Relaxed structures: I-4 ZnIn2Te4(100) on F-43m BP(100)

1 cell of ZnIn2Te4(100) on 8 of BP(100), with [010] along [01-1]; the film is strained by +4.0% and +3.4% in the plane and −4.0% along its normal. The learned potential PET-MAD placed the film on the substrate, for up to three pairs of terminations. DFT then relaxed up to 6 Å on each side of the interface, with the rest of the substrate held and the rest of the film rigid, and the same atoms of each slab alone.

The strained slab of I-4 ZnIn2Te4(100) alone (16 In, 32 Te and 8 Zn atoms), relaxed in r2SCAN+rVV10:
56
Lattice="0 6.4021 0 -12.8041 0 0 0 0 38.4" pbc="T T F"
Te -4.917 3.357 7.093
Te -8.222 0.142 7.159
In -6.637 1.794 8.605
In -3.925 4.628 9.244
Zn -9.179 5.411 9.189
Te -11.37 0.229 10.063
Te -1.659 3.287 10.203
Te -7.998 3.502 10.485
Te -5.049 0.333 10.583
In -9.791 1.816 11.805
Zn -3.252 1.841 11.821
In -0.112 5.043 11.825
Te -4.996 3.474 13.062
Te -8.081 0.052 13.208
Te -1.663 0.423 13.388
Te -11.393 3.358 13.522
In -6.528 1.826 14.78
Zn -9.716 5.02 14.771
In -3.355 5.03 14.757
Te -11.398 0.273 16.016
Te -1.679 3.253 16.163
Te -8.065 3.624 16.343
Te -4.991 0.157 16.476
In -9.757 1.829 17.711
Zn -3.314 1.819 17.726
In -0.126 5.027 17.734
Te -4.996 3.474 18.971
Te -8.081 0.052 19.117
Te -1.663 0.423 19.297
Te -11.393 3.358 19.43
In -6.528 1.826 20.689
Zn -9.716 5.02 20.68
In -3.355 5.03 20.666
Te -11.398 0.273 21.925
Te -1.679 3.253 22.071
Te -8.065 3.624 22.251
Te -4.991 0.157 22.385
In -9.757 1.829 23.62
Zn -3.314 1.819 23.634
In -0.126 5.027 23.643
Te -4.996 3.474 24.879
Te -8.081 0.052 25.026
Te -1.663 0.423 25.206
Te -11.393 3.358 25.339
In -6.52 1.816 26.594
Zn -9.676 5.022 26.573
In -3.387 5.039 26.568
Te -11.449 0.139 27.83
Te -1.606 3.351 27.914
Te -8.068 3.598 28.199
Te -4.967 0.204 28.328
Zn -2.792 1.435 29.205
In -10.32 2.262 29.158
In -0.242 5.071 29.77
Te -1.821 0.317 31.244
Te -11.389 3.464 31.318

The interface (80 B, 16 In, 80 P, 32 Te and 8 Zn atoms), relaxed in r2SCAN+rVV10:
216
Lattice="0 6.4021 0 -12.8041 0 0 0 0 60.48" pbc="T T F"
B -9.609 3.197 7.069
B -3.207 3.197 7.069
B -6.408 6.398 7.069
B -0.006 6.398 7.069
P -9.601 1.452 7.346
P -3.199 1.452 7.346
P -6.403 1.741 7.344
P -0.001 1.741 7.344
P -12.802 4.653 7.346
P -6.4 4.653 7.346
P -9.604 4.942 7.344
P -3.202 4.942 7.344
B -11.204 1.599 8.54
B -8 1.602 8.542
B -4.802 1.599 8.54
B -1.598 1.602 8.542
B -11.201 4.803 8.542
B -8.003 4.8 8.54
B -4.799 4.803 8.542
B -1.601 4.8 8.54
P -11.199 0 9.685
P -8.004 0 9.684
P -4.797 0 9.685
P -1.602 0 9.684
P -11.205 3.201 9.684
P -7.998 3.201 9.685
P -4.803 3.201 9.684
P -1.596 3.201 9.685
B -9.602 0.001 10.81
B -6.402 0 10.809
B -3.2 0.001 10.81
B 0 0 10.809
B -12.803 3.202 10.81
B -9.603 3.201 10.809
B -6.401 3.202 10.81
B -3.201 3.201 10.809
P -9.603 1.601 11.941
P -6.402 1.601 11.941
P -3.201 1.601 11.941
P 0 1.601 11.941
P -9.603 4.802 11.941
P -6.402 4.802 11.941
P -3.201 4.802 11.941
P 0 4.802 11.941
B -11.204 1.601 13.072
B -8.003 1.601 13.072
B -4.802 1.601 13.072
B -1.601 1.601 13.072
B -11.204 4.802 13.072
B -8.003 4.802 13.072
B -4.802 4.802 13.072
B -1.601 4.802 13.072
P -11.204 0 14.204
P -8.003 0 14.204
P -4.802 0 14.204
P -1.601 0 14.204
P -11.204 3.201 14.204
P -8.003 3.201 14.204
P -4.802 3.201 14.204
P -1.601 3.201 14.204
B -9.603 0 15.336
B -6.402 0 15.336
B -3.201 0 15.336
B 0 0 15.336
B -9.603 3.201 15.336
B -6.402 3.201 15.336
B -3.201 3.201 15.336
B 0 3.201 15.336
P -9.603 1.601 16.468
P -6.402 1.601 16.468
P -3.201 1.601 16.468
P 0 1.601 16.468
P -9.603 4.802 16.468
P -6.402 4.802 16.468
P -3.201 4.802 16.468
P 0 4.802 16.468
B -11.204 1.601 17.599
B -8.003 1.601 17.599
B -4.802 1.601 17.599
B -1.601 1.601 17.599
B -11.204 4.802 17.599
B -8.003 4.802 17.599
B -4.802 4.802 17.599
B -1.601 4.802 17.599
P -11.204 0 18.731
P -8.003 0 18.731
P -4.802 0 18.731
P -1.601 0 18.731
P -11.204 3.201 18.731
P -8.003 3.201 18.731
P -4.802 3.201 18.731
P -1.601 3.201 18.731
B -9.603 0 19.863
B -6.402 0 19.863
B -3.201 0 19.863
B 0 0 19.863
B -9.603 3.201 19.863
B -6.402 3.201 19.863
B -3.201 3.201 19.863
B 0 3.201 19.863
P -9.603 1.601 20.994
P -6.402 1.601 20.994
P -3.201 1.601 20.994
P 0 1.601 20.994
P -9.603 4.802 20.994
P -6.402 4.802 20.994
P -3.201 4.802 20.994
P 0 4.802 20.994
B -11.204 1.601 22.126
B -8.003 1.601 22.126
B -4.802 1.601 22.126
B -1.601 1.601 22.126
B -11.204 4.802 22.126
B -8.003 4.802 22.126
B -4.802 4.802 22.126
B -1.601 4.802 22.126
P -11.207 0.002 23.252
P -8.003 0 23.256
P -4.799 0 23.27
P -1.609 -0.001 23.267
P -11.207 3.199 23.262
P -7.999 3.196 23.25
P -4.797 3.206 23.266
P -1.603 3.2 23.258
B -6.405 0.009 24.395
B -3.205 0.011 24.43
B -0.004 0.004 24.382
B -9.593 3.193 24.376
B -6.406 3.204 24.393
B -3.188 3.218 24.4
B -0.011 3.196 24.403
B -9.607 6.395 24.377
P -9.599 1.588 25.499
P -6.403 1.612 25.536
P -0.013 1.588 25.539
P -12.803 4.812 25.515
P -9.604 4.792 25.5
P -6.422 4.803 25.522
P -3.208 1.637 25.55
P -3.202 4.801 25.569
B -11.189 1.582 26.636
B -11.194 4.729 26.622
B -8.014 1.623 26.652
B -4.798 1.588 26.701
B -1.626 1.645 26.712
B -8.03 4.822 26.664
B -4.843 4.821 26.668
B -1.55 4.868 26.712
P -11.147 3.152 27.776
P -8.157 3.218 27.785
P -4.998 3.213 27.811
P -1.438 3.27 27.797
P -11.313 6.332 27.785
P -4.87 6.391 27.825
P -7.803 0.036 27.897
P -1.737 0.073 27.887
B -9.565 6.38 28.075
B -12.705 3.094 28.922
B -6.601 3.312 28.87
B -3.331 6.198 28.922
Te -3.384 4.076 29.652
Te -0.28 1.119 29.954
Zn -6.333 3.682 30.866
In -3.057 0.803 31.001
In -12.791 4.171 30.982
Te -7.924 5.459 32.132
Te -11.031 2.248 32.369
Te -4.751 2.413 32.603
Te -1.603 5.462 32.872
In -6.388 0.579 33.95
Zn -12.608 0.729 33.963
In -9.438 3.908 33.976
Te -1.537 2.324 35.205
Te -4.622 5.304 35.352
Te -11.008 5.676 35.532
Te -7.933 2.208 35.665
In -3.069 0.676 36.923
In -12.7 3.88 36.9
Zn -6.257 3.87 36.915
Te -7.939 5.525 38.16
Te -11.024 2.103 38.306
Te -4.606 2.474 38.486
Te -1.531 5.409 38.619
Zn -12.659 0.669 39.869
In -6.298 0.679 39.854
In -9.471 3.877 39.878
Te -1.537 2.324 41.114
Te -4.622 5.304 41.26
Te -11.008 5.676 41.44
Te -7.933 2.208 41.574
In -3.069 0.676 42.832
In -12.7 3.88 42.809
Zn -6.257 3.87 42.823
Te -7.939 5.525 44.068
Te -11.024 2.103 44.214
Te -4.606 2.474 44.394
Te -1.531 5.409 44.528
Zn -12.659 0.669 45.778
In -6.298 0.679 45.763
In -9.471 3.877 45.786
Te -1.537 2.324 47.023
Te -4.622 5.304 47.169
Te -11.008 5.676 47.349
Te -7.933 2.208 47.482
In -3.061 0.666 48.738
In -12.732 3.889 48.711
Zn -6.217 3.873 48.716
Te -7.99 5.391 49.973
Te -10.951 2.201 50.057
Te -4.608 2.448 50.342
Te -1.508 5.456 50.472
Zn -12.136 0.285 51.348
In -6.861 1.112 51.301
In -9.587 3.921 51.913
Te -11.165 5.569 53.388
Te -7.93 2.314 53.461
